Relaxed crystal structures

Y4PdGa12 (Im-3m), relaxed in r2SCAN:
{"group": "Im-3m", "cell": {"a": 8.58}, "sites": [["Y", "8c", 0.25, 0.25, 0.25], ["Pd", "2a", 0, 0, 0], ["Ga", "12d", 0.25, 0, 0.5], ["Ga", "12e", 0.2978, 0, 0]]}

Y4PdIn12 (Im-3m), relaxed in r2SCAN:
{"group": "Im-3m", "cell": {"a": 9.358}, "sites": [["Y", "8c", 0.25, 0.25, 0.25], ["Pd", "2a", 0, 0, 0], ["In", "12d", 0.25, 0, 0.5], ["In", "12e", 0.2844, 0, 0]]}

Y4PdTl12 (Im-3m), relaxed in r2SCAN:
{"group": "Im-3m", "cell": {"a": 9.6}, "sites": [["Y", "8c", 0.25, 0.25, 0.25], ["Pd", "2a", 0, 0, 0], ["Tl", "12d", 0.25, 0, 0.5], ["Tl", "12e", 0.2813, 0, 0]]}

La4PdTl12 (Im-3m), relaxed in r2SCAN:
{"group": "Im-3m", "cell": {"a": 9.807}, "sites": [["La", "8c", 0.25, 0.25, 0.25], ["Pd", "2a", 0, 0, 0], ["Tl", "12d", 0.25, 0, 0.5], ["Tl", "12e", 0.2817, 0, 0]]}

Ce4PdTl12 (Im-3m), relaxed in r2SCAN:
{"group": "Im-3m", "cell": {"a": 9.734}, "sites": [["Ce", "8c", 0.25, 0.25, 0.25], ["Pd", "2a", 0, 0, 0], ["Tl", "12d", 0.25, 0, 0.5], ["Tl", "12e", 0.2814, 0, 0]]}

La4NiTl12 (Im-3m), relaxed in r2SCAN:
{"group": "Im-3m", "cell": {"a": 9.757}, "sites": [["La", "8c", 0.25, 0.25, 0.25], ["Ni", "2a", 0, 0, 0], ["Tl", "12d", 0.25, 0, 0.5], ["Tl", "12e", 0.2722, 0, 0]]}

Ac4PdTl12 (Im-3m), relaxed in r2SCAN:
{"group": "Im-3m", "cell": {"a": 10.011}, "sites": [["Ac", "8c", 0.25, 0.25, 0.25], ["Pd", "2a", 0, 0, 0], ["Tl", "12d", 0.25, 0, 0.5], ["Tl", "12e", 0.2818, 0, 0]]}

Ac4PtTl12 (Im-3m), relaxed in r2SCAN:
{"group": "Im-3m", "cell": {"a": 10.011}, "sites": [["Ac", "8c", 0.25, 0.25, 0.25], ["Pt", "2a", 0, 0, 0], ["Tl", "12d", 0.25, 0, 0.5], ["Tl", "12e", 0.2823, 0, 0]]}

La4PdTl12 (P4/mmm), relaxed in r2SCAN:
{"group": "P4/mmm", "cell": {"a": 6.948, "c": 9.826}, "sites": [["La", "4i", 0, 0.5, 0.25], ["Pd", "1a", 0, 0, 0], ["Tl", "4j", 0.2773, 0.2773, 0], ["Tl", "4k", 0.2558, 0.2558, 0.5], ["Tl", "2g", 0, 0, 0.2847], ["Tl", "2h", 0.5, 0.5, 0.2525]]}

La4PdTl12 (I4/mmm), relaxed in r2SCAN:
{"group": "I4/mmm", "cell": {"a": 4.812, "c": 41.978}, "sites": [["La", "4e", 0, 0, 0.0938], ["La", "4e", 0, 0, 0.2122], ["Pd", "2a", 0, 0, 0], ["Tl", "8g", 0, 0.5, 0.037], ["Tl", "8g", 0, 0.5, 0.1542], ["Tl", "4e", 0, 0, 0.4036], ["Tl", "4e", 0, 0, 0.2906]]}
